Relaxed point defects in Mg3MoO6 (R3)

Each is one defect in a periodic cell, named by the atoms that it adds and removes. Nearby atoms may have rearranged, and its site needn't be the most stable one. Unless it was free, the lattice is the bulk crystal's, which may come from another functional.

One interstitial Cu atom (CuMg21Mo7O42, net moment 1 μB), relaxed in r2SCAN with the lattice free:
71
Lattice="5.1186 5.9301 4.6454 7.7027 -1.4856 -4.6693 -2.5546 7.4041 -4.6398" pbc="T T T"
Mg 5.11 5.92 -9.281
Mg 5.129 5.925 -6.318
O 8.769 8.897 -5.527
O 5.862 1.355 -5.408
O 6.149 4.406 -5.406
O 3.349 5.71 -5.392
O 0.705 7.561 -5.409
O 5.874 7.568 -5.408
O 3.341 3.074 -5.346
Mg 2.554 7.413 -4.669
Mg 7.742 7.414 -4.659
Mg 5.159 2.967 -4.3
Mo 7.711 4.441 -4.105
Mo 2.55 4.468 -4.08
Mo 5.159 8.859 -4.088
O 9.319 7.47 -3.25
O 6.739 -0.11 -3.206
O 1.649 3.102 -3.193
O 9.319 4.282 -3.189
O 1.871 5.917 -3.155
O 6.99 5.899 -3.198
O -0.94 7.538 -3.154
O 4.206 7.539 -3.197
O 1.618 8.707 -3.211
O 6.771 8.733 -3.159
O 4.464 10.361 -3.21
O 9.526 10.469 -3.208
O 4.448 1.466 -3.124
O 6.78 3.124 -3.122
O 4.168 4.309 -3.128
Mg 2.555 10.338 -2.398
Mg 2.565 1.482 -2.257
Mg 7.694 1.486 -2.264
Mg -0.032 5.877 -2.272
Mg 5.116 5.911 -2.252
Mg 10.232 5.923 -2.314
Mg 7.673 10.429 -2.319
Cu 9.933 8.931 -1.992
Mg -0.026 2.977 -1.666
Mg 10.259 2.971 -1.677
Mg 2.543 7.391 -1.665
Mg 7.653 7.378 -1.674
Mg 5.138 11.859 -1.692
Mg 5.121 2.956 -1.533
O 3.344 9.034 -0.888
O 1.045 1.512 -0.754
O 6.204 1.495 -0.76
O 8.485 2.749 -0.766
O 3.318 2.756 -0.75
O 5.847 4.618 -0.753
O 10.962 4.654 -0.793
O 3.619 5.962 -0.757
O 8.742 5.963 -0.77
O 0.736 7.181 -0.765
O 5.887 7.204 -0.762
O 6.228 10.394 -0.784
O 3.33 11.704 -0.85
O 0.705 4.602 -0.735
Mg 2.563 4.439 -0.011
Mg 7.686 4.428 -0.031
Mg 5.134 8.898 -0.008
Mo 2.627 10.381 0.341
Mo 10.231 5.941 0.527
Mo 2.518 1.466 0.559
Mo 5.118 5.946 0.566
O 4.174 4.592 1.443
O 4.263 10.18 1.441
O 1.867 2.948 1.47
O 9.29 4.616 1.453
O 6.74 5.789 1.459
O 4.432 7.4 1.49

One interstitial H atom (HMg21Mo7O42, net moment 1 μB), relaxed in r2SCAN with the lattice free:
71
Lattice="5.1388 5.9116 4.573 7.7243 -1.4363 -4.6442 -2.5266 7.3999 -4.634" pbc="T T T"
Mg 5.311 5.999 -6.49
O 5.922 7.604 -5.46
O 5.914 1.323 -5.403
O 6.249 4.529 -5.45
O 3.561 5.823 -5.423
O 0.778 7.57 -5.418
O 8.825 8.948 -5.449
Mg 5.164 3.026 -4.654
H 4.208 5.618 -4.722
Mg 7.753 7.436 -4.694
Mg 2.585 7.41 -4.622
Mo 7.723 4.482 -4.132
Mo 5.179 8.888 -4.129
Mo 2.477 4.255 -3.984
O 9.652 10.401 -3.252
O 6.809 -0.099 -3.222
O 4.468 1.508 -3.169
O 6.793 3.147 -3.216
O 9.36 4.319 -3.225
O 4.282 4.364 -3.246
O 1.933 5.946 -3.193
O 7.065 5.955 -3.202
O -0.875 7.528 -3.213
O 4.263 7.552 -3.211
O 9.377 7.585 -3.224
O 1.665 8.737 -3.202
O 6.815 8.747 -3.227
O 4.524 10.367 -3.197
O 1.586 3.013 -3.065
Mg 7.711 1.539 -2.301
Mg 0.081 5.899 -2.321
Mg 5.173 5.92 -2.278
Mg 10.291 5.94 -2.328
Mg 2.621 10.345 -2.314
Mg 7.78 10.351 -2.312
Mg 2.601 1.414 -2.248
Mg 5.13 2.989 -1.697
Mg 10.269 2.993 -1.694
Mg 2.578 7.353 -1.708
Mg 7.715 7.413 -1.699
Mg 5.177 11.829 -1.695
Mg -0.026 2.939 -1.625
O 1.077 1.497 -0.767
O 6.206 1.531 -0.782
O 3.345 2.766 -0.78
O 8.486 2.788 -0.806
O 0.73 4.595 -0.794
O 5.879 4.611 -0.792
O 11.011 4.639 -0.841
O 3.666 5.947 -0.775
O 8.795 5.968 -0.803
O 0.801 7.19 -0.791
O 5.939 7.203 -0.794
O 3.291 9.023 -0.832
O 8.466 9.074 -0.833
O 6.275 10.409 -0.826
O 3.386 11.61 -0.827
Mg 5.108 8.862 -0.117
Mg 2.565 4.452 -0.036
Mg 7.722 4.456 -0.05
Mo 2.568 1.498 0.531
Mo 5.14 5.903 0.526
Mo 10.293 5.948 0.489
Mo 2.583 10.34 0.498
O 1.882 2.959 1.447
O 4.209 4.577 1.433
O 9.398 4.606 1.429
O 6.781 5.752 1.42
O 4.461 7.386 1.425
O 4.226 10.185 1.373
Mg 5.135 5.897 4.497

One interstitial N atom (Mg21Mo7NO42, net moment 1 μB), relaxed in r2SCAN with the lattice free:
71
Lattice="5.1551 5.9778 4.6359 7.7322 -1.4871 -4.6448 -2.5476 7.4077 -4.5863" pbc="T T T"
O 4.931 4.544 -7.55
Mg 5.156 5.997 -6.106
O 8.83 8.793 -5.565
O 5.931 1.283 -5.383
O 3.319 5.733 -5.378
O 0.736 7.603 -5.387
O 5.909 7.627 -5.364
O 6.25 4.505 -5.338
Mg 5.164 2.978 -4.652
Mg 7.754 7.424 -4.654
Mg 2.572 7.431 -4.646
Mo 2.603 4.465 -4.022
Mo 7.765 4.464 -4.042
Mo 5.143 8.928 -4.033
N 8.978 10.126 -3.508
O 6.783 -0.168 -3.17
O 4.489 1.506 -3.177
O 1.683 3.108 -3.161
O 6.806 3.129 -3.151
O 4.23 4.336 -3.154
O 4.201 7.563 -3.169
O 9.401 7.58 -3.152
O 1.69 8.74 -3.189
O 9.384 4.311 -3.139
O 1.893 5.922 -3.129
O 7.075 5.943 -3.144
O -0.844 7.604 -3.145
O 6.717 8.699 -3.091
O 4.473 10.403 -3.112
Mg 2.596 1.485 -2.264
Mg 7.744 1.5 -2.275
Mg 2.555 10.39 -2.3
Mg -0.026 5.9 -2.235
Mg 5.185 5.977 -2.241
Mg 10.327 5.955 -2.246
Mg 7.472 10.424 -2.158
Mg 2.564 7.419 -1.654
Mg -0.007 2.999 -1.631
Mg 5.175 3.003 -1.647
Mg 10.335 2.971 -1.601
Mg 7.757 7.459 -1.635
Mg 5.104 11.948 -1.567
O 6.228 1.528 -0.785
O 1.094 1.56 -0.786
O 3.382 2.798 -0.77
O 5.89 4.652 -0.757
O 11.048 4.669 -0.752
O 3.666 6.001 -0.76
O 8.823 6.003 -0.759
O 8.512 2.793 -0.731
O 0.731 4.632 -0.724
O 0.796 7.207 -0.726
O 5.951 7.245 -0.737
O 3.339 9.07 -0.745
O 8.437 9.14 -0.745
O 6.171 10.491 -0.688
O 3.295 11.714 -0.709
Mg 0.032 0.095 -0.049
Mg 2.593 4.483 -0.013
Mg 7.733 4.5 -0.014
Mg 5.206 8.929 0.048
Mo 2.647 10.325 0.508
Mo 2.594 1.532 0.55
Mo 5.156 5.97 0.567
Mo 10.303 5.987 0.571
O 1.888 2.992 1.442
O 4.207 4.632 1.443
O 9.308 4.696 1.469
O 6.773 5.816 1.48
O 4.477 7.425 1.489
O 4.3 10.19 1.479

One interstitial Al atom (AlMg21Mo7O42, net moment 3 μB), relaxed in r2SCAN with the lattice free:
71
Lattice="5.1113 5.9019 4.6835 7.6669 -1.4755 -4.6835 -2.5556 7.3775 -4.6834" pbc="T T T"
Mg 5.067 5.923 -6.359
O 5.893 1.278 -5.469
O 6.146 4.478 -5.428
O 0.726 7.502 -5.428
O 5.832 7.576 -5.431
O 8.567 9.033 -5.447
O 3.271 3.097 -5.319
O 3.359 5.703 -5.319
Mg 7.671 7.39 -4.677
Mg 10.219 11.793 -4.677
Mg 5.119 2.941 -4.636
Mg 2.57 7.381 -4.636
Al 7.674 10.327 -4.387
Mo 7.653 4.46 -4.158
Mo 5.056 8.833 -4.129
Mo 2.563 4.425 -3.97
O 9.324 4.331 -3.295
O 6.934 8.904 -3.275
O 9.277 10.398 -3.275
O 6.812 11.68 -3.275
O 6.736 -0.142 -3.195
O 6.779 3.122 -3.197
O 7.004 5.942 -3.208
O -0.971 7.513 -3.208
O 9.299 7.521 -3.195
O 1.584 8.728 -3.197
O 4.432 10.323 -3.195
O 4.441 1.534 -3.143
O 1.636 3.079 -3.115
O -0.88 4.244 -3.143
O 4.192 4.296 -3.115
O 1.86 5.901 -3.115
O 4.128 7.497 -3.143
Mg 2.591 1.435 -2.284
Mg 7.68 1.477 -2.282
Mg -0.041 5.896 -2.284
Mg 5.139 5.945 -2.284
Mg 10.23 5.894 -2.282
Mg 2.558 10.331 -2.282
Mg 10.23 2.95 -2.136
Mg 7.674 10.327 -1.945
Mg 5.114 2.945 -1.668
Mg 0.005 2.956 -1.668
Mg 2.569 7.375 -1.668
Mg 7.719 7.409 -1.675
Mg 5.125 11.747 -1.675
O 1.059 1.47 -0.792
O 6.179 1.506 -0.786
O 3.33 2.719 -0.778
O 8.663 2.824 -0.764
O 10.904 4.37 -0.764
O 0.701 4.614 -0.778
O 5.874 4.6 -0.792
O 3.657 5.943 -0.778
O 0.755 7.205 -0.792
O 3.283 9.017 -0.786
O 8.768 5.921 -0.747
O 5.928 7.198 -0.745
O 3.311 11.583 -0.747
O 6.17 10.378 -0.636
Mg 2.563 4.425 -0.169
Mg 7.687 4.421 0.007
Mg 5.111 8.856 0.048
Mo 2.544 1.439 0.526
Mo 5.159 5.902 0.526
Mo 10.245 5.965 0.554
Mo 2.611 10.282 0.554
O 1.82 2.951 1.389
O 4.211 4.519 1.389
O 6.767 5.722 1.476
O 4.437 7.328 1.486

One interstitial Ag atom (AgMg21Mo7O42, net moment 1 μB), relaxed in r2SCAN with the lattice free:
71
Lattice="5.1429 5.9473 4.6974 7.7131 -1.4981 -4.6815 -2.5753 7.4104 -4.6632" pbc="T T T"
Mg 2.577 7.384 -6.572
Mg 5.094 5.84 -6.298
O 5.94 1.33 -5.474
O 5.844 7.513 -5.455
O 6.201 4.4 -5.416
O 0.885 7.535 -5.45
O 3.548 8.75 -5.414
O 8.782 8.903 -5.387
O 3.291 3.086 -5.338
O 3.281 5.875 -5.347
Mg 7.71 7.349 -4.698
Mg -2.538 7.359 -4.645
Mg 5.107 2.944 -4.526
Mo 2.531 4.389 -4.167
Mg 2.514 7.355 -4.182
Mo 7.669 4.365 -4.107
Mo 5.131 8.807 -4.105
O 6.763 -0.253 -3.168
O 1.63 3.067 -3.16
O 9.337 4.183 -3.243
O 4.189 4.319 -3.195
O 7.003 5.811 -3.188
O -0.837 7.503 -3.242
O 9.33 7.528 -3.208
O 6.668 8.458 -3.199
O 4.473 10.318 -3.215
O 9.87 10.354 -3.168
O 4.501 1.496 -3.146
O 6.786 3.041 -3.141
O 1.884 5.849 -3.058
O 4.168 7.548 -3.086
O 1.587 8.761 -3.107
Ag 7.703 10.338 -2.674
Mg 10.225 5.827 -2.509
Mg 7.715 1.382 -2.297
Mg 2.628 1.475 -2.325
Mg 0.012 5.849 -2.257
Mg 5.112 5.895 -2.241
Mg 2.596 10.341 -2.237
Mg 0.056 2.918 -1.723
Mg 5.139 2.942 -1.659
Mg 10.277 2.881 -1.693
Mg 7.707 7.413 -1.661
Mg 5.153 11.839 -1.639
Mg 2.562 7.352 -1.5
O 8.769 5.882 -0.963
O 11.069 4.543 -0.884
O 1.12 1.45 -0.765
O 8.468 2.685 -0.753
O 3.364 11.618 -0.774
O 3.357 2.734 -0.732
O 0.69 4.54 -0.744
O 5.869 4.569 -0.724
O 3.652 5.923 -0.709
O 0.762 7.16 -0.717
O 5.938 7.159 -0.728
O 3.317 9.029 -0.734
O 6.16 10.418 -0.615
Mg 2.549 4.434 -0.029
Mg 7.736 4.415 -0.011
Mg 5.145 8.82 0.045
Mo 10.323 5.922 0.219
Mo 2.564 1.5 0.564
Mo 5.165 5.863 0.596
Mo 2.618 10.348 0.583
O 9.233 4.815 1.425
O 1.876 2.923 1.502
O 4.213 4.539 1.485
O 6.749 5.778 1.534
O 4.447 7.363 1.491
O 4.23 10.14 1.499

One interstitial Ni atom (Mg21Mo7NiO42), relaxed in r2SCAN with the lattice free:
71
Lattice="5.1141 5.9308 4.6767 7.6819 -1.4964 -4.671 -2.5617 7.392 -4.6441" pbc="T T T"
Ni 2.563 7.405 -6.573
Mg 5.13 5.903 -6.309
O 5.896 1.287 -5.502
O 3.291 5.854 -5.458
O 6.168 4.438 -5.409
O 8.43 5.692 -5.371
O 0.862 7.538 -5.44
O 5.843 7.55 -5.377
O 3.529 8.783 -5.42
O 8.74 8.891 -5.403
Mg 5.058 2.947 -4.608
Mg -2.541 7.366 -4.614
Mg 7.704 7.371 -4.637
Mg 2.542 7.366 -4.223
Mo 2.523 4.44 -4.084
Mo 7.624 4.4 -4.09
Mo 5.167 8.842 -4.065
O 1.556 3.046 -3.159
O 9.283 4.219 -3.21
O 4.176 4.327 -3.199
O 6.977 5.885 -3.169
O -0.891 7.514 -3.209
O 9.291 7.524 -3.198
O 4.42 10.314 -3.205
O 9.561 10.34 -3.17
O 6.781 -0.179 -3.144
O 4.424 1.482 -3.146
O 6.71 3.081 -3.148
O 4.217 7.554 -3.103
O 6.749 8.718 -3.149
O 1.585 8.753 -3.112
O 1.871 5.94 -3.014
Mg 10.197 5.854 -2.45
Mg 2.559 1.493 -2.332
Mg 7.656 1.456 -2.272
Mg 0.022 5.899 -2.235
Mg 5.108 5.89 -2.233
Mg 2.563 10.339 -2.225
Mg 7.701 10.343 -2.226
Mg 0.052 2.949 -1.711
Mg 10.229 2.911 -1.681
Mg 5.099 2.952 -1.662
Mg 7.675 7.401 -1.623
Mg 5.126 11.837 -1.626
Mg 2.539 7.36 -1.506
O 11.023 4.551 -0.866
O 8.723 5.888 -0.882
O 1.098 1.463 -0.762
O 8.412 2.724 -0.768
O 8.4 9.04 -0.775
O 3.317 2.755 -0.731
O 0.674 4.571 -0.716
O 5.836 4.576 -0.734
O 3.631 5.921 -0.721
O 5.895 7.161 -0.733
O 3.289 9.033 -0.719
O 6.182 10.395 -0.726
O 3.342 11.622 -0.735
Mg 7.689 4.422 0.017
Mg 2.529 4.455 -0.004
Mg 5.142 8.849 0.032
Mo 10.279 5.903 0.287
Mo 2.546 1.525 0.562
Mo 5.136 5.882 0.586
Mo 2.571 10.367 0.591
O 1.853 2.943 1.504
O 4.181 4.556 1.48
O 9.334 4.585 1.489
O 6.752 5.737 1.504
O 4.422 7.364 1.48
O 4.166 10.217 1.51
